Relaxed structures: Fm-3m CdF2(110) on F-43m ZnS(110)

1 cell of CdF2(110) on 1 of ZnS(110), with [1-10] along [1-10]; the film is strained by −0.1% and −0.1% in the plane and +0.3% along its normal. The learned potential PET-MAD placed the film on the substrate, for up to three pairs of terminations. DFT then relaxed up to 6 Å on each side of the interface, with the rest of the substrate held and the rest of the film rigid, and the same atoms of each slab alone.

The interface (10 Cd, 20 F, 10 S and 10 Zn atoms), relaxed in r2SCAN+rVV10:
50
Lattice="3.7975 0 0 0 5.3705 0 0 0 50.4" pbc="T T F"
S 3.796 4.121 6.961
Zn 1.896 3.067 7.526
Zn 0.002 5.366 8.901
S 1.9 1.343 9.002
Zn 1.9 2.696 10.909
S 0.001 4.047 10.859
Zn 0 0 12.779
S 1.899 1.343 12.779
Zn 1.899 2.685 14.678
S 0 4.028 14.678
Zn 0 0 16.577
S 1.899 1.343 16.577
Zn 1.899 2.685 18.476
S 0 4.028 18.476
S 1.898 1.332 20.36
Zn 3.797 5.359 20.389
Zn 1.898 2.694 22.23
S 3.797 4.029 22.308
S 1.898 1.35 24.115
Zn 3.797 0.076 24.178
F 3.796 4.271 25.805
Cd 1.897 2.749 26.223
F 3.796 1.619 26.546
F 1.898 4.081 27.987
Cd 3.796 0.088 28.128
F 1.898 1.356 28.271
Cd 1.897 2.752 30.033
F 3.796 4.109 29.972
F 3.796 1.433 30.095
Cd 3.796 0.065 31.929
F 1.898 1.408 31.929
F 1.898 4.093 31.929
F 3.796 1.408 33.836
Cd 1.898 2.751 33.836
F 3.796 4.093 33.836
Cd 3.796 0.065 35.744
F 1.898 1.408 35.744
F 1.898 4.093 35.744
F 3.796 1.408 37.651
Cd 1.898 2.751 37.651
F 3.796 4.093 37.651
Cd 3.792 0.063 39.52
F 1.892 1.412 39.554
F 1.893 4.085 39.555
F 3.791 1.427 41.408
F 3.792 4.071 41.411
Cd 1.893 2.75 41.541
Cd 0.001 0.065 43.2
F 1.896 1.338 43.397
F 1.902 4.163 43.391

The strained slab of Fm-3m CdF2(110) alone (10 Cd and 20 F atoms), relaxed in r2SCAN+rVV10:
30
Lattice="3.7975 0 0 0 5.3705 0 0 0 30.24" pbc="T T F"
F 0.002 1.489 6.533
F 0.001 4.036 6.532
Cd 1.9 2.763 6.714
Cd 0.002 0.077 8.383
F 1.901 1.4 8.497
F 1.9 4.125 8.497
F 0.002 1.414 10.349
F 0.001 4.108 10.349
Cd 1.9 2.762 10.388
Cd 0.001 0.077 12.257
F 1.9 1.419 12.257
F 1.9 4.104 12.257
F 0.001 1.419 14.164
Cd 1.9 2.762 14.164
F 0.001 4.104 14.164
Cd 0.001 0.077 16.072
F 1.9 1.419 16.072
F 1.9 4.104 16.072
F 0.001 1.419 17.979
Cd 1.9 2.762 17.979
F 0.001 4.104 17.979
Cd 3.794 0.074 19.848
F 1.894 1.423 19.882
F 1.895 4.097 19.883
F 3.793 1.438 21.736
F 3.794 4.083 21.739
Cd 1.895 2.761 21.869
Cd 0.003 0.076 23.528
F 1.898 1.349 23.724
F 1.904 4.174 23.719
